Relaxed surfaces of LiGaGeO4 (Imma)

Miller indices refer to the conventional cell with roughly a = 5.8 Å, b = 5.9 Å, c = 8.2 Å. A slab's termination, or an adsorbate's site, needn't be the most stable one. Unless it was free, the lattice is the bulk crystal's, which may come from another functional.

A (110) slab (12 Ga, 12 Ge, 12 Li and 48 O atoms), relaxed in r2SCAN:
84
Lattice="8.1905 0 0 0 8.2168 0 0 0 26.3441" pbc="T T F"
Li 1.838 3.867 7.617
O 0.223 7.944 7.827
O 4.159 3.881 7.869
O 5.995 2.187 7.972
O 1.936 6.13 8.013
O 3.991 0.232 8.06
Ga 6.101 4.067 8.138
O 8.153 4.306 8.057
Ga 2.088 8.073 8.135
O 2.224 2.018 8.194
Ge 4.208 2.092 8.216
O 6.359 6.046 8.203
Ge 0.116 6.189 8.224
Li 7.198 0.921 8.798
Li 3.231 5.142 9.072
O 2.207 0.138 10.054
Ge 2.091 2.02 10.093
O 4.033 1.981 10.074
O 2.026 3.924 10.137
Ga 0.047 4.06 10.103
O 6.289 4.257 10.066
O 8.138 6.083 10.081
Ge 6.21 6.154 10.101
Ga 4.182 8.196 10.085
O 0.181 2.073 10.211
O 4.297 6.205 10.223
O 6.142 8.036 10.153
Li 5.213 3.119 11.172
Li 1.121 7.234 11.173
O 2.018 2.093 12.021
O 6.118 6.205 12.034
Ge 0.101 2.033 12.148
O 0.185 3.915 12.065
Ga 2.152 4.098 12.126
O 4.286 8.033 12.065
Ga 6.252 8.207 12.135
O 0.022 0.156 12.24
O 4.113 4.272 12.227
Ge 4.201 6.155 12.158
O 6.37 1.991 12.268
O 2.276 6.101 12.269
Li 3.189 0.953 13.169
Li 7.283 5.062 13.176
O 6.358 0.164 14.117
O 0.005 1.992 14.075
O 2.258 4.264 14.104
O 4.102 6.099 14.076
Ge 6.271 2.046 14.186
Ga 4.219 4.098 14.209
Ge 2.179 6.141 14.196
Ga 0.129 8.207 14.218
O 4.353 2.097 14.311
O 6.186 3.924 14.28
O 0.263 6.201 14.323
O 2.096 8.023 14.279
Li 1.16 3.126 15.171
Li 5.258 7.228 15.172
O 6.174 2.096 16.121
O 2.1 6.181 16.133
Ge 4.261 2.045 16.243
O 4.33 3.928 16.192
O 0.254 8.033 16.207
Ga 2.234 8.169 16.241
O 4.182 0.149 16.278
O 2.333 1.975 16.263
Ga 6.289 4.087 16.259
O 0.074 4.246 16.291
Ge 0.19 6.129 16.251
O 6.439 6.09 16.27
Li 7.24 1.033 17.272
Li 3.274 5.029 17.546
O 4.112 1.938 18.141
Ge 2.164 2.081 18.12
O 0.057 6.126 18.15
Ge 6.264 6.2 18.128
Ga 0.193 3.965 18.209
Ga 4.37 8.175 18.206
O 2.319 0.198 18.288
O 0.345 2.022 18.331
O 6.48 4.34 18.284
O 4.476 6.295 18.372
O 2.058 3.836 18.517
O 6.312 7.989 18.475
Li 0.443 7.975 18.727

A (110) slab (6 Ga, 6 Ge, 6 Li and 24 O atoms), relaxed in r2SCAN with the first 14 atoms held:
42
Lattice="5.8009 0 0 -0.0186 5.8008 0 0 0 25.4412" pbc="T T F"
Li 1.466 0.102 11.125
O 5.742 2.918 12.028
Ge 4.417 1.521 12.148
O 3.139 2.907 12.067
Ga 4.407 4.421 12.148
O 5.694 0.135 12.229
O 3.091 0.124 12.269
Li 1.567 2.94 13.172
O 4.387 1.424 14.075
O 4.366 4.622 14.115
Ga 0.094 0.094 14.196
Ge 2.995 0.094 14.196
O 1.604 1.368 14.277
O 1.583 4.566 14.317
Li 4.338 3.92 7.653
O 0.236 5.72 7.814
O 2.667 3.002 7.95
O 2.756 5.728 7.948
Ga 1.502 1.391 8.097
O 0.163 2.986 8.144
Ge 1.478 4.445 8.184
Li 4.436 0.128 9.037
O 1.443 1.672 9.997
O 1.44 4.251 10.024
Ge 0.028 2.93 10.125
O 4.437 4.206 10.06
O 4.444 1.633 10.179
Ga 2.933 2.93 10.165
Li 4.404 3.046 15.278
O 0.29 0.056 16.146
O 2.91 0.062 16.096
Ga 1.573 1.544 16.323
O 0.235 3.067 16.26
O 2.82 3.069 16.261
Ge 1.559 4.467 16.285
Li 4.586 0.08 17.555
Ge 0.019 3.02 18.149
O 1.51 4.335 18.133
Ga 3.084 3.033 18.229
O 1.491 1.849 18.274
O 4.514 1.78 18.316
O 4.539 4.24 18.501

A (001) slab (6 Ga, 6 Ge, 6 Li and 24 O atoms), relaxed in r2SCAN with the first 14 atoms held:
42
Lattice="5.7442 0 0 0 5.8385 0 0 0 25.3445" pbc="T T F"
Li 2.872 4.379 11.138
O 1.322 1.46 11.933
O 4.422 1.46 11.933
Ga 0 0 12.104
Ga 0 2.919 12.104
O 1.322 4.379 12.275
O 4.422 4.379 12.275
Li 2.872 1.46 13.07
O 0 3.091 14.111
O 0 5.666 14.111
O 2.872 3.091 14.206
Ge 1.436 4.379 14.158
Ge 4.308 4.379 14.158
O 2.872 5.666 14.206
Li 0 1.46 7.299
O 1.586 4.379 7.8
O 4.158 4.379 7.8
O 1.601 1.46 8.138
O 4.143 1.46 8.138
Ga 2.872 3.052 8.095
Ga 2.872 5.706 8.095
Li 0 4.379 8.813
O 2.872 0.184 10.045
O 2.872 2.736 10.045
O 0 0.18 10.075
Ge 1.438 1.46 10.052
Ge 4.307 1.46 10.052
O 0 2.74 10.075
Li 0 1.46 15.176
O 1.54 4.379 16.057
O 4.204 4.379 16.057
Ga 2.872 2.941 16.215
Ga 2.872 5.817 16.215
O 1.551 1.46 16.289
O 4.193 1.46 16.289
Li 0 4.379 17.384
Ge 1.379 1.46 18.115
Ge 4.365 1.46 18.115
O 2.872 0.238 18.242
O 2.872 2.682 18.242
O 0 0.247 18.378
O 0 2.673 18.378

A (121) slab (10 Ga, 10 Ge, 10 Li and 40 O atoms), relaxed in r2SCAN with the first 26 atoms held:
70
Lattice="5.8009 0 0 -2.8255 9.5739 0 0 0 26.4337" pbc="T T F"
O 1.362 2.083 10.953
O 4.561 2.11 10.984
Ge 0.085 0.795 11.472
O -1.416 9.055 11.961
O 1.783 9.082 11.992
O 0.053 4.077 12.095
O 3.071 4.214 12.253
Li 0.091 5.97 12.421
Ga 1.563 2.961 12.713
Ge 4.464 2.961 12.713
Ga 3.051 7.748 12.713
Li 0.21 9.525 13.005
O 0.055 1.707 13.172
O 3.073 1.845 13.331
O -1.482 6.413 13.434
O 1.716 6.44 13.465
Ge 3.042 5.126 13.953
O 4.367 3.812 14.442
O 1.764 3.838 14.473
O 3.01 8.407 14.576
O 0.227 8.545 14.734
Li 0.072 0.727 14.902
Ga 3.032 2.504 15.194
Ga -1.281 7.291 15.194
Ge 1.62 7.291 15.194
Li 0.192 4.281 15.485
O 1.887 0.026 6.708
O 2.938 4.923 7.08
O 0.147 5.098 7.36
Li 2.961 6.775 7.461
Ga 4.371 3.904 7.838
Ga -0.032 8.623 7.763
Li 0.818 0.99 7.853
Ge 1.644 3.969 7.899
O 2.923 2.734 8.279
O 0.186 2.774 8.265
O 1.328 7.393 8.364
O -1.279 7.275 8.557
Ge 0.078 6.034 9
O -1.162 4.734 9.583
O 1.429 4.789 9.571
O 0.048 9.324 9.617
O -2.698 9.465 9.758
Li 2.961 1.677 9.89
Ga 0.094 3.402 10.238
Ga 1.58 8.241 10.201
Ge -1.329 8.2 10.25
Li 3.066 5.201 10.576
O 0.097 6.972 10.681
O 3.072 7.095 10.85
O 3.027 6.044 15.656
O 4.306 1.148 15.839
O 0.23 6.173 15.786
O 1.721 1.197 15.954
Ge 0.175 9.477 16.436
O 1.511 8.178 16.918
O -1.061 8.132 17.029
O 3.088 3.142 17.125
O 0.236 3.313 17.155
Ga 4.584 1.957 17.545
Li 3.299 5.093 17.526
Ga 0.238 6.806 17.624
Ge 1.635 2.003 17.846
Li 3.119 8.743 17.868
O 3.037 0.791 18.135
O 0.186 0.985 18.248
O 1.692 5.78 18.29
O -0.819 5.471 18.545
Ge 0.621 4.42 18.579
O 1.474 3.113 19.362
